Relaxed surfaces of Si4AsTe5 (Immm)

Miller indices refer to the conventional cell with roughly a = 4.1 Å, b = 5.8 Å, c = 20.5 Å. A slab's termination, or an adsorbate's site, needn't be the most stable one. Unless it was free, the lattice is the bulk crystal's, which may come from another functional.

A (013) slab (3 As, 12 Si and 15 Te atoms), relaxed in r2SCAN+rVV10 with the first 10 atoms held:
30
Lattice="4.0258 0 0 2.0129 13.4696 0 0 0 26.9768" pbc="T T F"
Te 2.013 1.995 11.545
Si 4.026 10.516 11.927
Te 4.026 5.512 12.356
Si 4.026 0.507 12.784
Te 2.013 9.028 13.166
Si 2.013 3.902 13.695
Te 4.026 12.33 14.154
As 4.026 7.349 14.563
Te 4.026 2.368 14.972
Si 2.013 10.795 15.432
Te 4.024 11.919 7.136
Si 4.026 7.014 7.642
Te 4.024 1.765 8.025
Si 2.011 10.544 8.335
Te 2.013 5.493 8.595
Si 2.011 0.274 9.063
Te 4.025 8.607 9.783
As 4.028 3.501 10.14
Te 2.011 12.033 10.601
Si 2.012 7.107 10.979
Te 2.013 5.731 16.053
Si 2.014 0.625 16.512
Te 4.023 9.299 16.602
Si 4.03 3.903 17.411
Te 2.014 12.615 17.537
Te 2.016 2.45 18.513
Si 2.018 6.897 18.455
Si 2.035 9.126 19.238
Te 4.031 5.637 19.557
As 4.048 9.713 20.362

A (112) slab (8 As, 32 Si and 40 Te atoms), relaxed in r2SCAN+rVV10:
80
Lattice="10.9313 0 0 1.5358 13.9445 0 0 0 26.8253" pbc="T T F"
As 4.22 12.362 6.225
Te 7.154 5.099 7.506
Te 7.894 12.131 7.515
Si 3.348 10.894 7.69
Si 2.499 3.304 7.892
Te 8.601 1.42 8.041
Te 9.356 8.375 8.051
Si 5.404 13.046 8.101
Si 4.986 6.354 8.499
Te 11.167 4.646 8.619
Te 11.752 11.691 8.663
Si 6.531 2.882 8.917
Si 7.285 9.933 8.901
Te 1.778 1.055 9.188
Te 2.391 7.915 9.232
Si 8.571 6.212 9.487
Si 9.395 13.203 9.493
Te 3.944 4.295 9.916
As 10.346 2.427 9.96
As 11.039 9.329 9.966
Te 4.688 11.248 10.002
Te 5.564 0.536 10.622
Te 6.271 7.412 10.591
Si 1.66 5.779 10.797
Si 2.308 12.555 10.866
Te 7.751 3.75 11.166
Te 8.511 10.789 11.152
Si 3.813 8.828 11.429
Si 3.163 1.873 11.508
Te 9.409 0.138 11.868
Te 10.262 7.056 11.863
Si 5.616 5.264 12.223
Si 6.349 12.306 12.17
Te 0.941 3.37 12.459
Te 1.687 10.393 12.462
Si 7.032 1.498 12.703
Si 7.925 8.658 12.848
Te 3.169 6.667 13.117
Te 3.966 13.688 13.085
As 9.463 4.641 13.436
As 10.202 11.956 13.39
Te 4.768 2.909 13.74
Te 5.565 9.93 13.708
Si 11.74 7.939 13.977
Si 0.166 1.154 14.122
Te 7.046 6.204 14.364
Te 7.793 13.227 14.366
Si 3.118 11.333 14.602
Si 2.385 4.291 14.655
Te 8.72 2.515 14.958
Te 9.403 9.541 14.962
Si 4.035 0.78 15.317
Si 4.921 7.769 15.396
Te 11.154 5.808 15.674
Te 11.914 12.846 15.659
Si 6.426 4.042 15.959
Si 7.074 10.817 16.028
Te 1.634 2.117 16.203
Te 2.463 9.185 16.235
Te 4.046 5.349 16.823
As 7.784 0.225 16.865
As 8.626 7.267 16.859
Te 4.789 12.301 16.909
Si 10.27 3.394 17.332
Si 11.094 10.385 17.338
Te 5.42 1.597 17.638
Te 6.343 8.682 17.593
Si 1.449 6.664 17.924
Si 2.203 13.715 17.909
Te 7.913 4.905 18.162
Te 8.498 11.95 18.206
Si 3.748 10.243 18.326
Si 3.33 3.551 18.725
Te 9.529 1.233 18.785
Te 10.309 8.222 18.774
Si 6.235 13.293 18.934
Si 5.386 5.702 19.136
Te 0.84 4.465 19.311
Te 1.58 11.498 19.319
As 4.514 4.235 20.601

A (110) slab (4 As, 16 Si and 20 Te atoms), relaxed in r2SCAN+rVV10 with the first 20 atoms held:
40
Lattice="7.0144 0 0 -3.5072 10.3534 0 0 0 25.7986" pbc="T T F"
As 4.704 0 10.427
Si 1.197 2.093 10.427
Si 4.704 4.121 10.427
Si 1.197 6.232 10.427
Si -2.311 8.26 10.427
Te 0.041 0 12.075
Te 3.549 2.184 12.075
Te 0.041 4.09 12.075
Te 3.549 6.263 12.075
Te 0.041 8.169 12.075
As 2.393 0 13.723
Si 5.901 2.093 13.723
Si 2.393 4.121 13.723
Si -1.114 6.232 13.723
Si 2.393 8.26 13.723
Te 4.745 0 15.372
Te 1.238 2.184 15.372
Te 4.745 4.09 15.372
Te 1.238 6.263 15.372
Te -2.269 8.169 15.372
As 4.521 0 5.31
Si 3.796 1.434 6.912
Si 0.289 8.919 6.912
Si -0.053 4.195 7.249
Si 3.454 6.158 7.249
Te 2.369 0 8.74
Te 5.952 2.19 8.692
Te 2.224 4.208 8.679
Te -1.283 6.145 8.679
Te 2.445 8.163 8.692
Si 3.627 2.08 17.225
Si 0.132 4.165 17.241
Si 3.639 6.189 17.241
Si 0.12 8.273 17.225
As 0.124 0 17.382
Te 2.467 4.145 18.646
Te -1.04 6.208 18.646
Te 2.521 0 18.725
Te 5.954 2.144 18.698
Te 2.447 8.209 18.698

A (213) slab (6 As, 24 Si and 30 Te atoms), relaxed in r2SCAN+rVV10 with the first 22 atoms held:
60
Lattice="10.9313 0 0 2.2771 11.9583 0 0 0 25.0299" pbc="T T F"
Si 10.1 10.469 10.574
Te 1.698 0.354 10.793
Si 6.287 2.24 10.951
Te 10.945 4.112 11.129
Si 4.671 5.984 11.307
Te 9.26 7.87 11.465
Si 3.135 9.714 11.685
Te 7.838 11.577 11.875
As 10.19 1.496 12.045
Te 3.887 3.374 12.215
Si 8.591 5.238 12.405
Te 2.466 7.082 12.625
Si 7.054 8.967 12.783
Te 11.712 10.839 12.961
Si 3.162 0.753 13.139
Te 7.75 2.639 13.297
Si 1.625 4.483 13.516
Te 6.329 6.346 13.707
As 10.958 8.224 13.877
Te 4.655 10.102 14.046
Si 7.082 0.007 14.237
Te 0.957 1.851 14.456
Te 4.747 10.88 7.194
Si 6.974 0.762 7.457
Te 0.942 2.704 7.537
Si 5.432 4.458 7.786
Te 10.145 6.268 7.842
Si 3.946 8.475 8.094
As 0.384 0.221 8.238
Te 8.578 10.266 8.18
Te 4.777 1.944 8.477
Si 9.723 3.786 8.714
Te 3.208 5.466 8.894
Si 8.052 7.24 9.084
Te 12.603 9.31 9.269
Si 6.322 11.123 9.449
Te 8.498 1.088 9.634
Si 2.375 3.089 9.935
Te 6.967 4.847 9.937
As 11.779 6.862 10.3
Te 5.396 8.667 10.377
Te 10.211 5.571 14.611
Si 5.507 3.73 14.921
Te 8.625 9.395 15.06
Si 3.709 7.429 15.201
Te 4.828 1.121 15.473
Si 2.136 10.988 15.495
Te 3.117 4.874 15.776
Si 7.433 6.547 16.15
Te 12.419 8.512 16.24
Te 8.619 0.511 16.448
Si 5.765 10.25 16.607
Si 1.625 1.926 17.013
Te 6.891 4.183 17.031
Te 5.253 7.795 17.301
Si 6.266 0.55 17.659
As 7.885 10.257 17.683
Te 3.722 11.441 17.74
As 11.074 3.204 18.2
Si 2.427 3.685 18.314

A (217) slab (7 As, 28 Si and 35 Te atoms), relaxed in r2SCAN+rVV10 with the first 26 atoms held:
70
Lattice="12.1732 0 0 -0.7134 12.3044 0 0 0 25.2782" pbc="T T F"
Te 8.749 2.268 10.708
Si 0.618 7.407 10.794
Te 5.373 0.151 10.939
As 9.415 5.132 11.126
Te 1.284 10.114 11.313
Si 6.039 2.858 11.458
Te 10.081 7.997 11.544
Si 2.663 0.638 11.755
Te 6.705 5.646 11.925
Si 10.746 10.653 12.096
Te 3.328 3.294 12.306
Si 7.37 8.434 12.392
Te -0.048 1.177 12.537
As 3.994 6.159 12.724
Te 8.036 11.14 12.912
Si 0.618 3.884 13.056
Te 4.66 9.023 13.143
Si 9.415 1.665 13.353
Te 1.284 6.672 13.524
Si 5.325 11.68 13.694
Te 10.081 4.321 13.905
Si 1.949 9.46 13.991
Te 6.705 2.204 14.135
As 10.746 7.185 14.323
Te 2.615 12.167 14.51
Si 7.37 4.911 14.655
Te 11.022 2.377 7.191
Te 7.406 0.198 7.5
Si 2.585 7.651 7.477
Si 0.222 4.548 7.605
Te 3.241 10.28 7.706
As 7.943 2.76 7.999
Te 0.017 8.052 8.112
Si 4.851 0.649 8.387
Te 8.798 5.859 8.474
Te 5.46 3.5 8.739
Si 0.785 10.547 8.672
As 2.212 3.817 8.885
Si 9.288 8.419 9.014
Te 1.91 1.189 9.1
Si 6.244 6.135 9.274
Te 10.072 11.385 9.346
Te 6.719 9.129 9.622
Si 11.435 1.648 9.653
Te 3.28 6.965 9.939
Si 7.465 11.778 9.964
Te -0.043 4.596 10.291
Si 4.007 9.516 10.519
Te 11.487 10.084 14.716
Si 3.939 2.84 14.981
Te 8.047 7.721 15.017
Si 0.504 0.563 15.259
Te 4.695 5.485 15.356
Si 8.601 10.691 15.489
Te 1.306 3.221 15.713
Te 10.135 0.977 16.024
Si 1.724 6.183 16.153
Te 6.021 11.081 16.254
Si 10.66 3.977 16.494
Si 7.088 1.392 16.744
Te 2.546 8.772 16.683
Te 11.386 6.503 16.972
Si 3.155 11.88 17.132
Te 8 4.394 17.31
As 0.196 9.645 17.417
Te 4.678 2.009 17.605
Si 8.071 7.075 17.738
Te 0.624 12.193 17.866
Si 5.62 5.726 18.039
As 6.102 7.821 18.682

A (118) slab (6 As, 24 Si and 30 Te atoms), relaxed in r2SCAN+rVV10 with the first 22 atoms held:
60
Lattice="7.0144 0 0 -1.2795 16.7656 0 0 0 26.1642" pbc="T T F"
Si 2.311 7.694 10.891
Te 2.269 14.225 11.202
Si 3.507 3.849 11.332
Te 3.466 10.283 11.519
Si 3.424 16.718 11.707
Te 4.662 6.341 11.837
Si 4.621 12.872 12.148
Te 5.859 2.571 12.374
As 5.818 8.987 12.537
Te 5.776 15.402 12.701
Si 0 5.101 12.927
Te -0.041 11.632 13.238
Si 1.197 1.256 13.368
Te 1.155 7.69 13.555
Si 1.114 14.125 13.743
Te 2.352 3.748 13.873
Si 2.311 10.279 14.184
Te 2.269 16.744 14.41
As 3.507 6.394 14.573
Te 3.466 12.809 14.737
Si 4.704 2.508 14.963
Te 4.662 9.039 15.273
Te 1.178 2.607 7.161
Si 1.198 8.952 7.427
Te 1.044 15.61 7.594
Si 2.298 4.95 7.784
Te 2.137 11.419 7.844
Si 3.25 1.313 8.2
Te 3.483 7.85 8.283
Te 4.674 3.919 8.534
As 3.177 14.43 8.528
Si 4.365 10.316 8.976
Te 5.856 0.045 9.134
Si 5.744 6.346 9.368
Te 5.755 12.945 9.544
Si -0.008 2.548 9.635
Te -0.024 8.92 9.809
Si -0.198 15.444 10.058
Te 1.186 5.122 10.251
As 0.96 11.599 10.417
Te 2.342 1.254 10.72
Si 4.743 15.471 15.445
Te 5.87 5.042 15.482
Te 0.074 1.183 15.894
Si 5.943 11.491 15.938
Si 0.181 7.672 16.286
Te -0.02 14.064 16.381
Te 1.154 10.177 16.715
Si 2.528 0.032 16.895
Te 2.389 6.328 17.118
Si 2.624 12.837 17.309
Te 3.56 2.479 17.513
Si 3.677 8.586 17.766
Te 3.561 15.26 17.944
Si 5.206 5.035 18.132
Te 4.824 11.612 18.413
As 5.907 1.808 18.649
Te 5.959 7.489 18.669
Si 5.824 14.031 18.803
As -0.14 3.814 19.222
